Relaxed surfaces of CuInMg2W4O16 (P2/c)

Miller indices refer to the conventional cell with roughly a = 9.5 Å, b = 11.6 Å, c = 5.0 Å, beta = 91.0°. A slab's termination, or an adsorbate's site, needn't be the most stable one. Unless it was free, the lattice is the bulk crystal's, which may come from another functional.

A (010) slab (2 Cu, 2 In, 4 Mg, 32 O and 8 W atoms), relaxed in r2SCAN with the first 24 atoms held:
48
Lattice="4.9592 0 0 -0.1759 9.465 0 0 0 24.8143" pbc="T T F"
O 2.74 1.335 10.13
O 4.523 8.13 10.13
O 4.569 3.37 10.157
O 2.694 6.095 10.157
W 1.184 2.371 10.545
W 1.119 7.094 10.545
Mg 3.719 0 11.345
Mg 3.631 4.732 11.422
O 1.947 3.559 11.617
O 0.356 5.906 11.617
O 0.461 1.148 11.684
O 1.843 8.317 11.684
O 3 1.188 13.087
O 4.39 3.609 13.09
O 2.873 5.856 13.09
O 4.263 8.277 13.087
In 1.24 0 13.43
Cu 1.152 4.732 13.356
W 3.661 2.459 14.225
W 3.602 7.006 14.225
O 0.242 1.356 14.688
O 2.093 3.387 14.667
O 0.211 6.078 14.667
O 2.062 8.109 14.688
O 2.802 1.225 7.374
O 4.527 3.509 7.4
O 2.736 5.956 7.4
O 4.461 8.24 7.374
Mg 1.24 0 7.934
Mg 1.152 4.732 7.917
W 3.66 2.358 8.441
W 3.603 7.107 8.441
O 0.23 1.328 8.921
O 2.119 3.383 8.914
O 0.185 6.082 8.914
O 2.074 8.137 8.921
O 2.664 1.352 15.84
O 4.586 3.428 15.839
O 2.676 6.037 15.839
O 4.599 8.113 15.84
W 1.156 2.491 16.348
W 1.148 6.974 16.348
In 3.719 0 16.919
Cu 3.631 4.732 17.121
O 2.058 3.564 17.407
O 0.245 5.901 17.407
O 0.336 1.287 17.466
O 1.968 8.178 17.466

A (010) slab (2 Cu, 2 In, 4 Mg, 32 O and 8 W atoms), relaxed in r2SCAN with the first 24 atoms held:
48
Lattice="4.9592 0 0 -0.1759 9.465 0 0 0 24.8143" pbc="T T F"
O 2.802 1.225 6.124
O 4.527 3.509 6.15
O 2.736 5.956 6.15
O 4.461 8.24 6.124
Mg 1.24 0 6.684
Mg 1.152 4.732 6.667
W 3.66 2.358 7.191
W 3.603 7.107 7.191
O 0.23 1.328 7.671
O 2.119 3.383 7.664
O 0.185 6.082 7.664
O 2.074 8.137 7.671
O 2.74 1.335 8.88
O 4.569 3.37 8.907
O 2.694 6.095 8.907
O 4.523 8.13 8.88
W 1.184 2.371 9.295
W 1.119 7.094 9.295
Mg 3.719 0 10.095
Mg 3.631 4.732 10.172
O 0.461 1.148 10.434
O 1.947 3.559 10.367
O 0.356 5.906 10.367
O 1.843 8.317 10.434
O 2.977 1.188 11.83
O 4.374 3.6 11.813
O 2.889 5.865 11.813
O 4.286 8.277 11.83
Cu 1.152 4.732 12.089
In 1.24 0 12.215
W 3.619 2.485 12.955
W 3.644 6.98 12.955
O 2.044 3.38 13.388
O 0.26 6.085 13.388
O 0.154 1.328 13.474
O 2.149 8.137 13.474
O 2.601 1.359 14.578
O 4.549 3.441 14.562
O 2.714 6.024 14.562
O 4.662 8.106 14.578
W 1.113 2.495 15.098
W 1.191 6.97 15.098
In 3.719 0 15.58
Cu 3.631 4.732 15.869
O 2.032 3.573 16.138
O 0.272 5.892 16.138
O 0.291 1.307 16.221
O 2.013 8.158 16.221

A (010) slab (2 Cu, 2 In, 4 Mg, 32 O and 8 W atoms), relaxed in r2SCAN with the first 24 atoms held:
48
Lattice="4.9592 0 0 -0.1759 9.465 0 0 0 24.8143" pbc="T T F"
O 0.336 1.287 6.098
O 1.968 8.178 6.098
O 2.058 3.564 6.158
O 0.245 5.901 6.158
Cu 3.631 4.732 6.443
In 3.719 0 6.645
W 1.156 2.491 7.216
W 1.148 6.974 7.216
O 2.664 1.352 7.724
O 4.586 3.428 7.726
O 2.676 6.037 7.726
O 4.599 8.113 7.724
O 0.242 1.356 8.877
O 2.093 3.387 8.897
O 0.211 6.078 8.897
O 2.062 8.109 8.877
W 3.661 2.459 9.339
W 3.602 7.006 9.339
In 1.24 0 10.134
Cu 1.152 4.732 10.208
O 3 1.188 10.478
O 4.39 3.609 10.474
O 2.873 5.856 10.474
O 4.263 8.277 10.478
O 0.458 1.151 11.88
O 1.957 3.553 11.918
O 0.347 5.912 11.918
O 1.846 8.314 11.88
Mg 3.719 0 12.235
Mg 3.631 4.732 12.153
W 1.19 2.384 13.001
W 1.114 7.081 13.001
O 4.607 3.39 13.419
O 2.656 6.075 13.419
O 2.721 1.33 13.455
O 4.541 8.135 13.455
O 0.218 1.327 14.638
O 2.131 3.39 14.636
O 0.173 6.075 14.636
O 2.086 8.138 14.638
W 3.659 2.354 15.132
W 3.604 7.111 15.132
Mg 1.24 0 15.614
Mg 1.152 4.732 15.634
O 2.796 1.231 16.202
O 4.529 3.508 16.168
O 2.734 5.957 16.168
O 4.467 8.234 16.202

A (010) slab with CO added as an adsorbate (1 C, 4 Cu, 4 In, 8 Mg, 65 O and 16 W atoms), relaxed in r2SCAN with the first 48 atoms held:
98
Lattice="-9.9184 0 0 -4.7833 -9.465 0 0 0 24.8143" pbc="T T F"
O -11.899 -8.24 6.124
O -6.94 -8.24 6.124
O -10.175 -5.956 6.15
O -5.216 -5.956 6.15
O -7.006 -3.509 6.15
O -2.047 -3.509 6.15
O -10.241 -1.225 6.124
O -5.282 -1.225 6.124
Mg -8.591 -4.732 6.667
Mg -3.631 -4.732 6.667
Mg -8.679 0 6.684
Mg -3.719 0 6.684
W -11.042 -7.107 7.191
W -6.083 -7.107 7.191
W -11.099 -2.358 7.191
W -6.139 -2.358 7.191
O -9.513 -8.137 7.671
O -4.554 -8.137 7.671
O -12.583 -6.082 7.664
O -7.624 -6.082 7.664
O -9.558 -3.383 7.664
O -4.598 -3.383 7.664
O -7.669 -1.328 7.671
O -2.709 -1.328 7.671
O -11.962 -8.13 8.88
O -7.003 -8.13 8.88
O -10.133 -6.095 8.907
O -5.173 -6.095 8.907
O -7.049 -3.37 8.907
O -2.09 -3.37 8.907
O -10.179 -1.335 8.88
O -5.219 -1.335 8.88
W -8.558 -7.094 9.295
W -3.599 -7.094 9.295
W -8.623 -2.371 9.295
W -3.664 -2.371 9.295
Mg -6.199 0 10.095
Mg -1.24 0 10.095
Mg -11.07 -4.732 10.172
Mg -6.111 -4.732 10.172
O -9.282 -8.317 10.434
O -4.322 -8.317 10.434
O -12.754 -5.906 10.367
O -7.795 -5.906 10.367
O -9.386 -3.559 10.367
O -4.427 -3.559 10.367
O -7.9 -1.148 10.434
O -2.941 -1.148 10.434
O -6.803 -8.295 11.814
O -11.745 -8.248 11.827
O -10.342 -5.861 11.84
O -5.395 -5.875 11.789
O -6.834 -3.591 11.791
O -10.389 -1.222 11.845
O -5.42 -1.174 11.811
O -1.872 -3.602 11.85
Cu -8.598 -4.703 12.076
Cu -3.63 -4.748 12.072
In -13.46 -9.464 12.192
In -3.72 -0.004 12.265
W -6.168 -6.975 12.93
W -6.064 -2.487 12.932
W -11.146 -6.954 12.971
W -10.994 -2.512 12.989
O -4.689 -8.169 13.416
O -12.71 -6.08 13.398
O -7.755 -6.069 13.361
O -9.434 -3.387 13.431
O -4.477 -3.393 13.365
O -7.533 -1.29 13.415
O -9.674 -8.145 13.542
O -2.549 -1.321 13.548
O -7.217 -8.088 14.539
O -5.279 -6.074 14.524
O -6.946 -3.384 14.531
O -5.007 -1.37 14.533
O -12.161 -8.103 14.587
O -10.221 -5.976 14.617
O -2.024 -3.498 14.624
O -9.991 -1.368 14.618
W -3.805 -7.097 15.102
W -8.639 -6.881 15.094
W -3.593 -2.578 15.099
W -8.417 -2.364 15.128
In -10.821 -9.36 15.465
In -1.403 -0.094 15.481
Cu -6.114 -4.732 15.882
Cu -11.151 -4.791 15.993
O -7.69 -5.832 16.126
O -4.542 -3.628 16.131
O -4.666 -8.275 16.174
O -3.061 -6.018 16.225
O -7.55 -1.163 16.171
O -9.385 -8.077 16.261
O -9.1 -3.416 16.3
O -2.844 -1.381 16.264
C -10.981 -4.677 17.791
O -10.865 -4.602 18.915

A (010) slab with CO added as an adsorbate (1 C, 4 Cu, 4 In, 8 Mg, 65 O and 16 W atoms), relaxed in r2SCAN with the first 48 atoms held:
98
Lattice="-9.9184 0 0 -4.7833 -9.465 0 0 0 24.8143" pbc="T T F"
O -11.899 -8.24 6.124
O -6.94 -8.24 6.124
O -10.175 -5.956 6.15
O -5.216 -5.956 6.15
O -7.006 -3.509 6.15
O -2.047 -3.509 6.15
O -10.241 -1.225 6.124
O -5.282 -1.225 6.124
Mg -8.591 -4.732 6.667
Mg -3.631 -4.732 6.667
Mg -8.679 0 6.684
Mg -3.719 0 6.684
W -11.042 -7.107 7.191
W -6.083 -7.107 7.191
W -11.099 -2.358 7.191
W -6.139 -2.358 7.191
O -9.513 -8.137 7.671
O -4.554 -8.137 7.671
O -12.583 -6.082 7.664
O -7.624 -6.082 7.664
O -9.558 -3.383 7.664
O -4.598 -3.383 7.664
O -7.669 -1.328 7.671
O -2.709 -1.328 7.671
O -11.962 -8.13 8.88
O -7.003 -8.13 8.88
O -10.133 -6.095 8.907
O -5.173 -6.095 8.907
O -7.049 -3.37 8.907
O -2.09 -3.37 8.907
O -10.179 -1.335 8.88
O -5.219 -1.335 8.88
W -8.558 -7.094 9.295
W -3.599 -7.094 9.295
W -8.623 -2.371 9.295
W -3.664 -2.371 9.295
Mg -6.199 0 10.095
Mg -1.24 0 10.095
Mg -11.07 -4.732 10.172
Mg -6.111 -4.732 10.172
O -9.282 -8.317 10.434
O -4.322 -8.317 10.434
O -12.754 -5.906 10.367
O -7.795 -5.906 10.367
O -9.386 -3.559 10.367
O -4.427 -3.559 10.367
O -7.9 -1.148 10.434
O -2.941 -1.148 10.434
O -11.721 -8.287 11.846
O -6.754 -8.273 11.833
O -10.335 -5.871 11.813
O -5.349 -5.863 11.814
O -6.847 -3.597 11.811
O -1.911 -3.607 11.814
O -10.425 -1.193 11.822
O -5.459 -1.18 11.831
Cu -8.591 -4.732 12.077
Cu -3.629 -4.736 12.105
In -8.5 -9.457 12.209
In -8.685 -0.002 12.208
W -11.07 -2.484 12.949
W -11.068 -6.992 12.964
W -6.107 -6.977 12.958
W -6.111 -2.47 12.954
O -12.646 -6.105 13.408
O -7.674 -6.064 13.375
O -9.502 -3.392 13.374
O -4.534 -3.368 13.398
O -9.554 -8.111 13.465
O -4.614 -8.146 13.483
O -7.625 -1.349 13.454
O -2.646 -1.322 13.47
O -12.063 -8.124 14.626
O -7.124 -8.085 14.575
O -10.142 -6.008 14.559
O -5.169 -6.032 14.568
O -7.034 -3.435 14.565
O -2.09 -3.432 14.566
O -10.067 -1.373 14.563
O -5.102 -1.333 14.577
W -3.649 -6.986 15.109
W -8.609 -6.938 15.09
W -8.574 -2.509 15.083
W -3.61 -2.477 15.086
In -6.02 -9.46 15.567
In -6.18 -0.013 15.696
Cu -11.089 -4.735 15.867
Cu -6.089 -4.721 15.864
O -7.686 -5.861 16.129
O -9.49 -3.586 16.128
O -4.487 -8.168 16.232
O -9.416 -8.109 16.225
O -12.669 -5.895 16.156
O -4.53 -3.538 16.153
O -7.796 -1.309 16.21
O -2.793 -1.279 16.215
C -5.403 -0.913 17.931
O -5.036 -1.311 18.912

A (010) slab with CO added as an adsorbate (1 C, 4 Cu, 4 In, 8 Mg, 65 O and 16 W atoms), relaxed in r2SCAN with the first 48 atoms held:
98
Lattice="-9.9184 0 0 -4.7833 -9.465 0 0 0 24.8143" pbc="T T F"
O -9.407 -8.178 6.098
O -4.448 -8.178 6.098
O -7.774 -1.287 6.098
O -2.815 -1.287 6.098
O -12.643 -5.901 6.158
O -7.684 -5.901 6.158
O -9.497 -3.564 6.158
O -4.538 -3.564 6.158
Cu -11.07 -4.732 6.443
Cu -6.111 -4.732 6.443
In -6.199 0 6.645
In -1.24 0 6.645
W -8.586 -6.974 7.216
W -3.627 -6.974 7.216
W -8.595 -2.491 7.216
W -3.636 -2.491 7.216
O -12.038 -8.113 7.724
O -7.079 -8.113 7.724
O -10.115 -6.037 7.726
O -5.156 -6.037 7.726
O -7.066 -3.428 7.726
O -2.107 -3.428 7.726
O -10.102 -1.352 7.724
O -5.143 -1.352 7.724
O -9.5 -8.109 8.877
O -4.541 -8.109 8.877
O -12.609 -6.078 8.897
O -7.65 -6.078 8.897
O -9.531 -3.387 8.897
O -4.572 -3.387 8.897
O -7.681 -1.356 8.877
O -2.722 -1.356 8.877
W -11.041 -7.006 9.339
W -6.082 -7.006 9.339
W -11.099 -2.459 9.339
W -6.14 -2.459 9.339
In -8.679 0 10.134
In -3.719 0 10.134
Cu -8.591 -4.732 10.208
Cu -3.631 -4.732 10.208
O -11.702 -8.277 10.478
O -6.743 -8.277 10.478
O -10.311 -5.856 10.474
O -5.352 -5.856 10.474
O -6.87 -3.609 10.474
O -1.911 -3.609 10.474
O -10.438 -1.188 10.478
O -5.479 -1.188 10.478
O -9.294 -8.317 11.882
O -4.324 -8.309 11.883
O -12.747 -5.906 11.922
O -7.794 -5.912 11.909
O -4.433 -3.559 11.935
O -9.387 -3.549 11.92
O -2.939 -1.157 11.883
O -7.885 -1.15 11.88
Mg -6.113 -4.733 12.149
Mg -11.069 -4.725 12.151
Mg -1.24 0.001 12.231
Mg -6.198 -0.002 12.253
W -8.564 -7.075 12.996
W -3.607 -7.067 13.005
W -8.611 -2.385 13.003
W -3.654 -2.394 13.013
O -7.035 -8.137 13.446
O -10.107 -6.07 13.415
O -5.156 -6.08 13.41
O -7.072 -3.395 13.421
O -2.104 -3.378 13.419
O -10.14 -1.315 13.448
O -11.992 -8.13 13.47
O -5.188 -1.337 13.475
O -9.545 -8.132 14.639
O -4.576 -8.13 14.644
O -12.588 -6.061 14.64
O -7.639 -6.083 14.625
O -9.549 -3.371 14.636
O -7.632 -1.329 14.636
O -2.681 -1.311 14.635
O -4.58 -3.399 14.671
W -11.056 -7.097 15.128
W -6.111 -7.127 15.125
W -6.119 -2.364 15.141
W -11.071 -2.316 15.128
Mg -13.437 -9.451 15.591
Mg -8.589 -4.726 15.627
Mg -3.74 -0.005 15.602
Mg -3.614 -4.747 15.746
O -11.916 -8.207 16.219
O -6.976 -8.244 16.199
O -5.28 -5.956 16.162
O -10.186 -5.936 16.164
O -7.005 -3.513 16.17
O -2.008 -3.461 16.174
O -10.203 -1.197 16.198
O -5.274 -1.235 16.222
C -2.919 -5.532 17.925
O -12.465 -5.86 18.931

A (010) slab (4 Cu, 4 In, 8 Mg, 64 O and 16 W atoms), relaxed in r2SCAN with the first 48 atoms held:
96
Lattice="-9.9184 0 0 -4.7833 -9.465 0 0 0 24.8143" pbc="T T F"
O -11.899 -8.24 6.124
O -6.94 -8.24 6.124
O -10.175 -5.956 6.15
O -5.216 -5.956 6.15
O -7.006 -3.509 6.15
O -2.047 -3.509 6.15
O -10.241 -1.225 6.124
O -5.282 -1.225 6.124
Mg -8.591 -4.732 6.667
Mg -3.631 -4.732 6.667
Mg -8.679 0 6.684
Mg -3.719 0 6.684
W -11.042 -7.107 7.191
W -6.083 -7.107 7.191
W -11.099 -2.358 7.191
W -6.139 -2.358 7.191
O -9.513 -8.137 7.671
O -4.554 -8.137 7.671
O -12.583 -6.082 7.664
O -7.624 -6.082 7.664
O -9.558 -3.383 7.664
O -4.598 -3.383 7.664
O -7.669 -1.328 7.671
O -2.709 -1.328 7.671
O -11.962 -8.13 8.88
O -7.003 -8.13 8.88
O -10.133 -6.095 8.907
O -5.173 -6.095 8.907
O -7.049 -3.37 8.907
O -2.09 -3.37 8.907
O -10.179 -1.335 8.88
O -5.219 -1.335 8.88
W -8.558 -7.094 9.295
W -3.599 -7.094 9.295
W -8.623 -2.371 9.295
W -3.664 -2.371 9.295
Mg -6.199 0 10.095
Mg -1.24 0 10.095
Mg -11.07 -4.732 10.172
Mg -6.111 -4.732 10.172
O -9.282 -8.317 10.434
O -4.322 -8.317 10.434
O -12.754 -5.906 10.367
O -7.795 -5.906 10.367
O -9.386 -3.559 10.367
O -4.427 -3.559 10.367
O -7.9 -1.148 10.434
O -2.941 -1.148 10.434
O -11.726 -8.277 11.83
O -6.766 -8.278 11.831
O -10.327 -5.866 11.812
O -5.37 -5.866 11.812
O -6.852 -3.6 11.813
O -1.894 -3.599 11.814
O -10.414 -1.188 11.83
O -5.455 -1.187 11.83
Cu -8.59 -4.732 12.088
Cu -3.632 -4.732 12.088
In -8.678 0 12.215
In -3.719 0 12.215
W -11.083 -6.98 12.955
W -6.124 -6.981 12.956
W -11.056 -2.484 12.956
W -6.096 -2.485 12.955
O -12.657 -6.083 13.387
O -7.699 -6.085 13.387
O -9.481 -3.38 13.389
O -4.522 -3.38 13.388
O -9.59 -8.138 13.475
O -4.629 -8.136 13.474
O -7.591 -1.328 13.473
O -2.632 -1.327 13.474
O -12.102 -8.105 14.578
O -7.142 -8.106 14.578
O -10.153 -6.024 14.562
O -5.194 -6.022 14.561
O -7.026 -3.44 14.562
O -2.067 -3.44 14.564
O -10.037 -1.358 14.579
O -5.078 -1.358 14.578
W -8.629 -6.969 15.098
W -3.67 -6.967 15.098
W -8.55 -2.494 15.098
W -3.59 -2.494 15.099
In -10.98 -9.463 15.579
In -6.022 -9.464 15.581
Cu -11.065 -4.73 15.868
Cu -6.11 -4.732 15.867
O -12.668 -5.888 16.137
O -7.71 -5.891 16.138
O -9.467 -3.572 16.14
O -4.51 -3.573 16.138
O -9.45 -8.157 16.222
O -4.493 -8.153 16.221
O -7.726 -1.306 16.22
O -2.768 -1.306 16.222

A (010) slab (4 Cu, 4 In, 8 Mg, 64 O and 16 W atoms), relaxed in HSE06+D4 with the first 48 atoms held:
96
Lattice="-9.9184 0 0 -4.7833 -9.465 0 0 0 24.8143" pbc="T T F"
O -11.899 -8.24 6.124
O -6.94 -8.24 6.124
O -10.175 -5.956 6.15
O -5.216 -5.956 6.15
O -7.006 -3.509 6.15
O -2.047 -3.509 6.15
O -10.241 -1.225 6.124
O -5.282 -1.225 6.124
Mg -8.591 -4.732 6.667
Mg -3.631 -4.732 6.667
Mg -8.679 0 6.684
Mg -3.719 0 6.684
W -11.042 -7.107 7.191
W -6.083 -7.107 7.191
W -11.099 -2.358 7.191
W -6.139 -2.358 7.191
O -9.513 -8.137 7.671
O -4.554 -8.137 7.671
O -12.583 -6.082 7.664
O -7.624 -6.082 7.664
O -9.558 -3.383 7.664
O -4.598 -3.383 7.664
O -7.669 -1.328 7.671
O -2.709 -1.328 7.671
O -11.962 -8.13 8.88
O -7.003 -8.13 8.88
O -10.133 -6.095 8.907
O -5.173 -6.095 8.907
O -7.049 -3.37 8.907
O -2.09 -3.37 8.907
O -10.179 -1.335 8.88
O -5.219 -1.335 8.88
W -8.558 -7.094 9.295
W -3.599 -7.094 9.295
W -8.623 -2.371 9.295
W -3.664 -2.371 9.295
Mg -6.199 0 10.095
Mg -1.24 0 10.095
Mg -11.07 -4.732 10.172
Mg -6.111 -4.732 10.172
O -9.282 -8.317 10.434
O -4.322 -8.317 10.434
O -12.754 -5.906 10.367
O -7.795 -5.906 10.367
O -9.386 -3.559 10.367
O -4.427 -3.559 10.367
O -7.9 -1.148 10.434
O -2.941 -1.148 10.434
O -11.733 -8.289 11.83
O -6.773 -8.289 11.83
O -10.376 -5.896 11.795
O -5.416 -5.896 11.795
O -6.806 -3.569 11.795
O -1.847 -3.569 11.795
O -10.408 -1.176 11.83
O -5.449 -1.176 11.83
Cu -8.591 -4.732 12.124
Cu -3.631 -4.732 12.124
In -8.679 0 12.199
In -3.719 0 12.199
W -11.089 -6.999 12.942
W -6.13 -6.999 12.942
W -11.052 -2.466 12.942
W -6.093 -2.466 12.942
O -9.592 -8.144 13.442
O -4.633 -8.144 13.442
O -12.648 -6.12 13.397
O -7.689 -6.12 13.397
O -9.492 -3.345 13.397
O -4.533 -3.345 13.397
O -7.589 -1.321 13.442
O -2.63 -1.321 13.442
O -10.149 -6.057 14.532
O -5.19 -6.057 14.532
O -7.033 -3.408 14.532
O -2.073 -3.408 14.532
O -12.108 -8.125 14.565
O -7.149 -8.125 14.565
O -10.032 -1.34 14.565
O -5.073 -1.34 14.565
W -8.638 -6.996 15.073
W -3.678 -6.996 15.073
W -8.544 -2.469 15.073
W -3.585 -2.469 15.073
In -6.199 0 15.559
In -1.24 0 15.559
Cu -11.07 -4.732 15.87
Cu -6.111 -4.732 15.87
O -12.725 -5.934 16.133
O -7.766 -5.934 16.133
O -9.416 -3.531 16.133
O -4.457 -3.531 16.133
O -9.462 -8.178 16.185
O -4.503 -8.178 16.185
O -7.719 -1.287 16.185
O -2.76 -1.287 16.185

A (010) slab with CO added as an adsorbate (1 C, 4 Cu, 4 In, 8 Mg, 65 O and 16 W atoms), relaxed in HSE06+D4 with the first 48 atoms held:
98
Lattice="-9.9184 0 0 -4.7833 -9.465 0 0 0 24.8143" pbc="T T F"
O -11.899 -8.24 6.124
O -6.94 -8.24 6.124
O -10.175 -5.956 6.15
O -5.216 -5.956 6.15
O -7.006 -3.509 6.15
O -2.047 -3.509 6.15
O -10.241 -1.225 6.124
O -5.282 -1.225 6.124
Mg -8.591 -4.732 6.667
Mg -3.631 -4.732 6.667
Mg -8.679 0 6.684
Mg -3.719 0 6.684
W -11.042 -7.107 7.191
W -6.083 -7.107 7.191
W -11.099 -2.358 7.191
W -6.139 -2.358 7.191
O -9.513 -8.137 7.671
O -4.554 -8.137 7.671
O -12.583 -6.082 7.664
O -7.624 -6.082 7.664
O -9.558 -3.383 7.664
O -4.598 -3.383 7.664
O -7.669 -1.328 7.671
O -2.709 -1.328 7.671
O -11.962 -8.13 8.88
O -7.003 -8.13 8.88
O -10.133 -6.095 8.907
O -5.173 -6.095 8.907
O -7.049 -3.37 8.907
O -2.09 -3.37 8.907
O -10.179 -1.335 8.88
O -5.219 -1.335 8.88
W -8.558 -7.094 9.295
W -3.599 -7.094 9.295
W -8.623 -2.371 9.295
W -3.664 -2.371 9.295
Mg -6.199 0 10.095
Mg -1.24 0 10.095
Mg -11.07 -4.732 10.172
Mg -6.111 -4.732 10.172
O -9.282 -8.317 10.434
O -4.322 -8.317 10.434
O -12.754 -5.906 10.367
O -7.795 -5.906 10.367
O -9.386 -3.559 10.367
O -4.427 -3.559 10.367
O -7.9 -1.148 10.434
O -2.941 -1.148 10.434
O -11.752 -8.26 11.829
O -6.802 -8.308 11.813
O -10.39 -5.889 11.821
O -5.436 -5.907 11.769
O -6.786 -3.559 11.773
O -1.827 -3.576 11.828
O -10.385 -1.207 11.836
O -5.42 -1.16 11.812
Cu -3.625 -4.753 12.105
Cu -8.596 -4.704 12.108
In -13.46 -9.464 12.176
In -3.72 -0.001 12.241
W -6.161 -6.997 12.917
W -6.063 -2.467 12.92
W -11.142 -6.976 12.958
W -10.996 -2.489 12.966
O -4.681 -8.177 13.392
O -12.693 -6.114 13.419
O -7.734 -6.113 13.364
O -9.447 -3.352 13.432
O -4.489 -3.352 13.366
O -7.541 -1.287 13.393
O -9.66 -8.143 13.496
O -2.561 -1.322 13.499
O -7.21 -8.114 14.527
O -5.264 -6.104 14.494
O -6.958 -3.36 14.498
O -5.013 -1.347 14.524
O -12.145 -8.111 14.582
O -10.193 -6.005 14.572
O -2.031 -3.46 14.581
O -9.999 -1.354 14.594
W -3.791 -7.101 15.078
W -8.636 -6.919 15.062
W -3.587 -2.543 15.064
W -8.432 -2.364 15.088
In -10.848 -9.379 15.472
In -1.376 -0.081 15.475
Cu -11.081 -4.752 15.927
Cu -6.109 -4.732 15.893
O -4.647 -8.284 16.139
O -7.733 -5.876 16.109
O -4.493 -3.584 16.11
O -7.575 -1.173 16.141
O -9.4 -8.105 16.215
O -3.096 -6.05 16.232
O -2.824 -1.356 16.215
O -9.114 -3.408 16.253
C -11.014 -4.774 17.764
O -10.96 -4.806 18.887
